Relaxed structures: R-3m KYS2(0001) on P4mm BaTiO3(100)

6 cells of KYS2(0001) on 5 of BaTiO3(100), with [11-20] along [010]; the film is strained by −1.2% and −3.5% in the plane and +1.8% along its normal. The learned potential PET-MAD placed the film on the substrate, for up to three pairs of terminations. DFT then relaxed up to 6 Å on each side of the interface, with the rest of the substrate held and the rest of the film rigid, and the same atoms of each slab alone.

The interface (25 Ba, 18 K, 75 O, 36 S, 25 Ti and 18 Y atoms), relaxed in r2SCAN+rVV10:
197
Lattice="3.9762 0 0 0 20.1895 0 0 0 56" pbc="T T F"
Ba 0.01 0.02 7.304
O 1.981 1.968 7.259
Ba 0.01 4.058 7.304
O 1.981 6.006 7.259
Ba 0.01 8.096 7.304
O 1.981 10.044 7.259
Ba 0.01 12.134 7.304
O 1.981 14.082 7.259
Ba 0.01 16.172 7.304
O 1.981 18.119 7.259
O 3.968 1.98 9.169
Ti 2.004 2.074 9.152
O 1.986 3.969 9.162
O 3.968 6.018 9.169
Ti 2.004 6.112 9.152
O 1.986 8.007 9.162
O 3.968 10.056 9.169
Ti 2.004 10.15 9.152
O 1.986 12.045 9.162
O 3.968 14.093 9.169
Ti 2.004 14.188 9.152
O 1.986 16.083 9.162
O 3.968 18.131 9.169
Ti 2.004 18.226 9.152
O 1.986 20.12 9.162
Ba 0.004 0.014 11.209
O 1.986 1.972 11.199
Ba 0.004 4.052 11.209
O 1.986 6.01 11.199
Ba 0.004 8.089 11.209
O 1.986 10.048 11.199
Ba 0.004 12.127 11.209
O 1.986 14.086 11.199
Ba 0.004 16.165 11.209
O 1.986 18.124 11.199
O 0 1.974 13.169
Ti 1.988 2.087 13.169
O 1.988 3.953 13.169
O 0 6.012 13.169
Ti 1.988 6.125 13.169
O 1.988 7.991 13.169
O 0 10.05 13.169
Ti 1.988 10.163 13.169
O 1.988 12.029 13.169
O 0 14.088 13.169
Ti 1.988 14.201 13.169
O 1.988 16.067 13.169
O 0 18.126 13.169
Ti 1.988 18.239 13.169
O 1.988 20.105 13.169
Ba 0 0.013 15.157
O 1.988 1.974 15.157
Ba 0 4.051 15.157
O 1.988 6.012 15.157
Ba 0 8.088 15.157
O 1.988 10.05 15.157
Ba 0 12.126 15.157
O 1.988 14.088 15.157
Ba 0 16.164 15.157
O 1.988 18.126 15.157
O 0 1.974 17.145
Ti 1.988 2.087 17.145
O 1.988 3.953 17.145
O 0 6.012 17.145
Ti 1.988 6.125 17.145
O 1.988 7.991 17.145
O 0 10.05 17.145
Ti 1.988 10.163 17.145
O 1.988 12.029 17.145
O 0 14.088 17.145
Ti 1.988 14.201 17.145
O 1.988 16.067 17.145
O 0 18.126 17.145
Ti 1.988 18.239 17.145
O 1.988 20.105 17.145
Ba 0 0.013 19.134
O 1.988 1.974 19.134
Ba 0 4.051 19.134
O 1.988 6.012 19.134
Ba 0 8.088 19.134
O 1.988 10.05 19.134
Ba 0 12.126 19.134
O 1.988 14.088 19.134
Ba 0 16.164 19.134
O 1.988 18.126 19.134
O 0.034 1.958 21.12
Ti 1.938 2.078 21.067
O 2.001 3.935 21.11
O 0.031 6.001 21.112
Ti 1.938 6.122 21.067
O 2.001 7.976 21.116
O 0.035 10.038 21.132
Ti 1.935 10.161 21.077
O 1.993 12.014 21.145
O 3.955 14.072 21.146
Ti 2.04 14.196 21.091
O 1.997 16.051 21.139
O 0.037 18.118 21.131
Ti 1.941 18.246 21.084
O 2.004 20.097 21.119
O 2.008 1.963 23.125
Ba 3.955 4.026 23.117
O 2 6 23.105
O 1.996 10.002 23.133
O 2.011 18.156 23.146
Ba 3.961 0.008 23.178
Ba 3.964 8.031 23.154
Ba 0.014 12.116 23.212
O 1.985 14.077 23.176
Ba 0.018 16.176 23.165
Ti 1.922 2.142 24.97
O 2.027 3.94 25.026
Ti 1.895 6.019 24.963
Ti 2.046 10.057 24.971
Ti 2.062 14.296 25.027
Ti 1.911 18.241 25.014
O 0.084 1.953 25.101
O 0.069 5.934 25.072
O 2.013 16.067 25.059
O 0.092 18.127 25.138
O 2 7.872 25.165
O 3.941 9.911 25.164
O 1.973 11.853 25.187
O 3.927 14.04 25.172
O 2.039 20.069 25.186
K 3.968 7.727 27.116
K 0.008 12.052 27.102
K 0.01 0.181 27.163
S 0.007 2.822 29.019
S 1.991 6.331 28.971
S 0.014 16.431 29.102
S 0.009 9.758 29.183
S 1.997 13.017 29.167
S 1.999 19.648 29.208
Y 0.005 5.13 30.443
Y 2 15.326 30.542
Y 1.996 1.806 30.576
Y 1.995 8.551 30.62
Y 0.009 11.962 30.746
Y 0.011 18.59 30.711
S 1.994 4.096 32.051
S 0.007 7.381 32.089
S 0.008 0.721 32.168
S 1.997 10.787 32.213
S 0.011 14.228 32.168
S 1.999 17.506 32.226
K 0.009 2.977 34.324
K 1.997 6.342 34.324
K 0.009 9.707 34.324
K 1.997 13.072 34.324
K 0.009 16.437 34.324
K 1.997 19.801 34.324
S 1.997 1.847 36.502
S 0.009 5.211 36.502
S 1.997 8.576 36.502
S 0.009 11.941 36.502
S 1.997 15.306 36.502
S 0.009 18.671 36.502
Y 0.01 0.734 38.025
Y 1.998 4.099 38.025
Y 0.01 7.464 38.025
Y 1.998 10.829 38.025
Y 0.01 14.193 38.025
Y 1.998 17.558 38.025
S 0.01 2.985 39.55
S 1.998 6.35 39.55
S 0.01 9.714 39.55
S 1.998 13.079 39.55
S 0.01 16.444 39.55
S 1.998 19.809 39.55
K 1.997 1.855 41.724
K 0.009 5.22 41.724
K 1.997 8.585 41.724
K 0.009 11.95 41.724
K 1.997 15.315 41.724
K 0.009 18.68 41.724
S 0.008 0.759 43.876
S 1.996 4.1 43.872
S 0.008 7.489 43.876
S 1.996 10.83 43.872
S 0.008 14.219 43.876
S 1.996 17.56 43.872
Y 0.008 3.016 45.413
Y 1.996 6.349 45.392
Y 0.008 9.746 45.413
Y 1.996 13.079 45.392
Y 0.008 16.476 45.413
Y 1.996 19.809 45.392
S 1.997 1.9 46.935
S 0.01 5.254 46.911
S 1.997 8.63 46.935
S 0.01 11.984 46.911
S 1.997 15.36 46.935
S 0.01 18.713 46.911
K 0.011 0.771 48.805
K 0.011 7.501 48.805
K 0.011 14.231 48.805

The strained slab of R-3m KYS2(0001) alone (18 K, 36 S and 18 Y atoms), relaxed in r2SCAN+rVV10:
72
Lattice="3.9762 0 0 0 20.1895 0 0 0 35.84" pbc="T T F"
K 0.01 0.672 7.165
K 0.01 7.399 7.165
K 0.011 14.132 7.164
S 0.01 2.932 9.014
S 1.998 6.277 9
S 0.01 9.661 9.012
S 1.998 13.008 8.998
S 0.01 16.391 9.013
S 1.998 19.737 8.999
Y 1.998 1.832 10.536
Y 0.01 5.159 10.528
Y 1.998 8.562 10.535
Y 0.01 11.889 10.526
Y 1.998 15.292 10.535
Y 0.01 18.619 10.527
S 0.01 14.155 12.05
S 0.01 0.695 12.05
S 1.998 4.079 12.058
S 0.01 7.426 12.05
S 1.998 10.81 12.056
S 1.998 17.539 12.057
K 0.01 2.967 14.221
K 1.998 6.332 14.221
K 0.01 9.697 14.221
K 1.998 13.061 14.221
K 0.01 16.426 14.221
K 1.998 19.791 14.221
S 1.998 1.836 16.398
S 0.009 5.201 16.398
S 1.998 8.566 16.398
S 0.009 11.931 16.398
S 1.998 15.296 16.398
S 0.009 18.661 16.398
Y 0.011 0.724 17.922
Y 1.999 4.088 17.922
Y 0.011 7.453 17.922
Y 1.999 10.818 17.922
Y 0.011 14.183 17.922
Y 1.999 17.548 17.922
S 0.01 2.975 19.446
S 1.998 6.339 19.446
S 0.01 9.704 19.446
S 1.998 13.069 19.446
S 0.01 16.434 19.446
S 1.998 19.799 19.446
K 1.998 1.845 21.621
K 0.01 5.21 21.621
K 1.998 8.575 21.621
K 0.01 11.94 21.621
K 1.998 15.305 21.621
K 0.01 18.67 21.621
S 0.009 0.749 23.773
S 1.997 4.09 23.769
S 0.009 7.479 23.773
S 1.997 10.82 23.769
S 0.009 14.209 23.773
S 1.997 17.55 23.769
Y 0.009 3.006 25.31
Y 1.996 6.339 25.289
Y 0.009 9.736 25.31
Y 1.996 13.069 25.289
Y 0.009 16.466 25.31
Y 1.996 19.798 25.289
S 1.997 1.89 26.832
S 0.011 5.244 26.808
S 1.997 8.62 26.832
S 0.011 11.973 26.808
S 1.997 15.35 26.832
S 0.011 18.703 26.808
K 0.012 0.761 28.702
K 0.012 7.491 28.702
K 0.012 14.221 28.702

The interface (25 Ba, 18 K, 75 O, 36 S, 25 Ti and 18 Y atoms), relaxed in r2SCAN+rVV10:
197
Lattice="3.9762 0 0 0 20.1895 0 0 0 56" pbc="T T F"
O 0.096 1.929 7.108
O 2.035 3.887 7.13
O 0.096 5.967 7.108
O 2.035 7.925 7.13
O 0.096 10.005 7.108
O 2.035 11.963 7.13
O 0.096 14.043 7.108
O 2.035 16.001 7.13
O 0.096 18.081 7.108
O 2.035 20.039 7.13
Ti 1.912 2.096 7.241
Ti 1.912 6.134 7.241
Ti 1.912 10.172 7.241
Ti 1.912 14.21 7.241
Ti 1.912 18.248 7.241
Ba 3.957 0.009 9.041
Ba 3.957 4.047 9.041
Ba 3.957 8.085 9.041
Ba 3.957 12.122 9.041
Ba 3.957 16.16 9.041
O 2.011 1.966 9.121
O 2.011 6.004 9.121
O 2.011 10.042 9.121
O 2.011 14.08 9.121
O 2.011 18.118 9.121
O 0.048 1.962 11.108
Ti 1.919 2.101 11.126
O 2.007 3.935 11.111
O 0.048 6 11.108
Ti 1.919 6.139 11.126
O 2.007 7.973 11.111
O 0.048 10.038 11.108
Ti 1.919 10.177 11.126
O 2.007 12.011 11.111
O 0.048 14.076 11.108
Ti 1.919 14.215 11.126
O 2.007 16.049 11.111
O 0.048 18.114 11.108
Ti 1.919 18.253 11.126
O 2.007 20.087 11.111
Ba 0 0.013 13.094
O 1.988 1.974 13.094
Ba 0 4.051 13.094
O 1.988 6.012 13.094
Ba 0 8.088 13.094
O 1.988 10.05 13.094
Ba 0 12.126 13.094
O 1.988 14.088 13.094
Ba 0 16.164 13.094
O 1.988 18.126 13.094
O 0 1.974 15.082
Ti 1.988 2.087 15.082
O 1.988 3.953 15.082
O 0 6.012 15.082
Ti 1.988 6.125 15.082
O 1.988 7.991 15.082
O 0 10.05 15.082
Ti 1.988 10.163 15.082
O 1.988 12.029 15.082
O 0 14.088 15.082
Ti 1.988 14.201 15.082
O 1.988 16.067 15.082
O 0 18.126 15.082
Ti 1.988 18.239 15.082
O 1.988 20.105 15.082
Ba 0 0.013 17.07
O 1.988 1.974 17.07
Ba 0 4.051 17.07
O 1.988 6.012 17.07
Ba 0 8.088 17.07
O 1.988 10.05 17.07
Ba 0 12.126 17.07
O 1.988 14.088 17.07
Ba 0 16.164 17.07
O 1.988 18.126 17.07
O 0 1.974 19.058
Ti 1.988 2.087 19.058
O 1.988 3.953 19.058
O 0 6.012 19.058
Ti 1.988 6.125 19.058
O 1.988 7.991 19.058
O 0 10.05 19.058
Ti 1.988 10.163 19.058
O 1.988 12.029 19.058
O 0 14.088 19.058
Ti 1.988 14.201 19.058
O 1.988 16.067 19.058
O 0 18.126 19.058
Ti 1.988 18.239 19.058
O 1.988 20.105 19.058
O 1.989 1.96 21.018
Ba 0 4.063 21.011
O 1.992 6.029 21.046
Ba 3.973 8.086 21.04
O 1.991 10.034 21.04
Ba 3.974 12.11 21.012
O 1.987 14.09 21.023
Ba 0.002 16.181 21.019
O 1.982 18.127 21.037
Ba 0.005 20.181 21.02
O 0.001 1.975 23.019
Ti 1.994 2.053 23.029
O 1.991 3.965 23.022
O 1.989 12.038 23.028
O 3.973 14.115 23.018
Ti 1.99 14.209 23.031
O 0.011 6.028 23.079
Ti 1.974 6.122 23.099
O 1.994 8.01 23.128
O 0.013 10.049 23.085
Ti 1.966 10.138 23.098
O 1.983 16.093 23.067
O 3.952 18.134 23.084
Ti 2.029 18.222 23.102
O 1.985 20.123 23.073
Ba 0.001 3.981 24.841
O 1.99 1.992 24.917
Ba 3.971 12.206 24.851
O 1.985 14.057 24.914
Ba 0.014 0.097 24.974
O 1.997 5.95 25
O 1.997 10.098 25.004
Ba 0.007 16.085 24.991
O 1.968 18.115 24.993
Ba 3.967 8.094 25.065
K 1.992 11.256 27.439
K 1.995 4.876 27.5
K 2 18.243 27.524
S 0.007 12.52 29.201
S 1.998 15.896 29.219
S 1.998 2.464 29.274
S 0.008 5.863 29.34
S 1.997 9.087 29.279
S 0.011 19.343 29.299
Y 1.996 13.657 30.727
Y 1.999 0.243 30.819
Y 0.01 3.544 30.799
Y 0.008 10.253 30.778
Y 0.01 17 30.772
Y 1.997 6.929 30.875
S 0.011 1.308 32.347
S 1.998 4.656 32.344
S 1.997 11.402 32.274
S 0.008 14.739 32.269
S 1.998 18.123 32.295
S 0.009 8.047 32.365
K 1.998 2.401 34.489
K 0.009 5.766 34.489
K 1.998 9.131 34.489
K 0.009 12.496 34.489
K 1.998 15.861 34.489
K 0.009 19.225 34.489
S 1.997 0.166 36.666
S 0.009 3.531 36.666
S 1.997 6.896 36.666
S 0.009 10.261 36.666
S 1.997 13.626 36.666
S 0.009 16.991 36.666
Y 0.01 1.279 38.19
Y 1.998 4.644 38.19
Y 0.01 8.009 38.19
Y 1.998 11.374 38.19
Y 0.01 14.739 38.19
Y 1.998 18.104 38.19
S 1.998 2.393 39.714
S 0.01 5.758 39.714
S 1.998 9.123 39.714
S 0.01 12.488 39.714
S 1.998 15.853 39.714
S 0.01 19.218 39.714
K 1.998 0.158 41.889
K 0.009 3.522 41.889
K 1.998 6.887 41.889
K 0.009 10.252 41.889
K 1.998 13.617 41.889
K 0.009 16.982 41.889
S 0.008 1.277 44.037
S 1.996 4.618 44.041
S 0.008 8.007 44.037
S 1.996 11.348 44.041
S 0.008 14.737 44.037
S 1.996 18.078 44.041
Y 1.996 2.361 45.578
Y 0.008 5.759 45.557
Y 1.996 9.091 45.578
Y 0.008 12.488 45.557
Y 1.996 15.821 45.578
Y 0.008 19.218 45.557
S 1.999 0.124 47.075
S 0.009 3.478 47.1
S 1.999 6.854 47.075
S 0.009 10.207 47.1
S 1.999 13.584 47.075
S 0.009 16.937 47.1
K 1.999 4.606 48.97
K 1.999 11.336 48.97
K 1.999 18.066 48.97
